Relaxed crystal structures

Ti3V2O8 (P42/nnm), relaxed in r2SCAN+U:
{"group": "P4_2/nnm", "origin": 1, "cell": {"a": 5.706, "c": 8.669}, "sites": [["V", "4c", 0, 0.5, 0], ["Ti", "2a", 0, 0, 0], ["Ti", "4e", 0.25, 0.25, 0.25], ["O", "4d", 0, 0.5, 0.25], ["O", "4g", 0, 0, 0.225], ["O", "8m", 0.2435, 0.2435, 0.0235]]}

Ti2RuO6 (P21/c), relaxed in LAK:
{"group": "P2_1/c", "cell": {"a": 7.596, "b": 4.636, "c": 5.517, "beta": 94.69}, "sites": [["Ru", "2a", 0, 0, 0], ["Ti", "4e", 0.3376, 0.9967, 0.3247], ["O", "4e", 0.1042, 0.3016, 0.8062], ["O", "4e", 0.4361, 0.3059, 0.1314], ["O", "4e", 0.7613, 0.2989, 0.4574]]}

Ti2TcO6 (P21/c), relaxed in r2SCAN+U:
{"group": "P2_1/c", "cell": {"a": 7.666, "b": 4.566, "c": 5.551, "beta": 102.53}, "sites": [["Tc", "2a", 0, 0, 0], ["Ti", "4e", 0.3378, -0.0029, 0.776], ["O", "4e", 0.1133, 0.289, 0.2585], ["O", "4e", 0.4454, 0.2306, 0.0997], ["O", "4e", 0.228, 0.7735, 0.0371]]}
